Relaxed structures: Im-3m Na(100) on I4/mmm Pt2Si(112)

4 cells of Na(100) on 3 of Pt2Si(112), with [001] along [11-1]; the film is strained by −0.2% and −2.6% in the plane and +2.2% along its normal. The learned potential PET-MAD placed the film on the substrate, for up to three pairs of terminations. DFT then relaxed up to 6 Å on each side of the interface, with the rest of the substrate held and the rest of the film rigid, and the same atoms of each slab alone.

The interface (Na24Pt36Si18), relaxed in r2SCAN+rVV10:
78
Lattice="4.0764 0 0 0 16.7071 0 0 0 35.84" pbc="T T F"
Si 2.414 2.789 6.614
Si 2.414 8.358 6.614
Si 2.414 13.927 6.614
Pt 0.376 1.43 6.727
Pt 0.377 4.143 6.73
Pt 0.376 6.999 6.727
Pt 0.377 9.712 6.73
Pt 0.376 12.568 6.727
Pt 0.377 15.281 6.73
Si 0.363 0.004 8.618
Si 0.363 5.572 8.618
Si 0.363 11.141 8.618
Pt 2.404 1.387 8.685
Pt 2.404 4.186 8.688
Pt 2.404 6.956 8.685
Pt 2.404 9.755 8.688
Pt 2.404 12.525 8.685
Pt 2.404 15.323 8.688
Pt 0.334 1.393 10.678
Si 2.37 2.785 10.671
Pt 0.334 4.177 10.678
Pt 0.334 6.962 10.678
Si 2.37 8.354 10.671
Pt 0.334 9.746 10.678
Pt 0.334 12.531 10.678
Si 2.37 13.923 10.671
Pt 0.334 15.315 10.678
Si 0.328 -0.001 12.683
Pt 2.366 1.394 12.684
Pt 2.367 4.175 12.679
Si 0.329 5.569 12.678
Pt 2.368 6.965 12.68
Pt 2.366 9.746 12.683
Si 0.328 11.14 12.683
Pt 2.366 12.534 12.684
Pt 2.366 15.313 12.684
Pt 0.323 1.394 14.671
Pt 0.326 4.17 14.659
Pt 0.326 6.971 14.658
Pt 0.323 9.747 14.671
Pt 0.323 12.537 14.67
Pt 0.323 15.311 14.671
Si 2.363 2.779 14.756
Si 2.363 8.363 14.755
Si 2.362 13.925 14.764
Pt 2.356 1.34 16.689
Pt 2.365 4.223 16.677
Si 0.334 5.572 16.687
Pt 2.365 6.921 16.676
Pt 2.357 9.804 16.688
Si 0.318 11.152 16.715
Pt 2.357 12.494 16.701
Pt 2.357 15.357 16.7
Si 0.317 16.699 16.716
Na 0.313 2.763 18.245
Na 0.314 8.383 18.244
Na 0.318 13.927 18.298
Na 2.659 5.58 19.283
Na 2.329 11.23 19.441
Na 2.327 16.63 19.443
Na 1.941 3.147 21.285
Na 1.952 8.033 21.29
Na 0.057 13.95 22.309
Na 4.053 0.878 22.706
Na 4.061 10.314 22.706
Na 4.059 5.592 22.859
Na 2.037 3.508 24.949
Na 2.037 7.684 24.949
Na 2.037 11.861 24.949
Na 2.037 16.038 24.949
Na 4.066 1.409 27.072
Na 4.066 5.585 27.072
Na 4.066 9.762 27.072
Na 4.066 13.939 27.072
Na 2.029 3.501 29.227
Na 2.029 7.677 29.227
Na 2.029 11.854 29.227
Na 2.029 16.031 29.227

The strained slab of Im-3m Na(100) alone (Na24), relaxed in r2SCAN+rVV10:
24
Lattice="4.0764 0 0 0 16.7071 0 0 0 24" pbc="T T F"
Na 4.07 1.424 6.639
Na 4.07 5.601 6.639
Na 4.07 9.777 6.639
Na 4.07 13.954 6.639
Na 2.029 3.511 8.846
Na 2.029 7.688 8.846
Na 2.029 11.865 8.846
Na 2.029 16.041 8.846
Na 4.069 1.422 10.96
Na 4.069 5.599 10.96
Na 4.069 9.776 10.96
Na 4.069 13.952 10.96
Na 2.033 3.513 13.082
Na 2.033 7.69 13.082
Na 2.033 11.867 13.082
Na 2.033 16.043 13.082
Na 4.062 1.414 15.206
Na 4.062 5.591 15.206
Na 4.062 9.767 15.206
Na 4.062 13.944 15.206
Na 2.025 3.506 17.361
Na 2.025 7.683 17.361
Na 2.025 11.859 17.361
Na 2.025 16.036 17.361
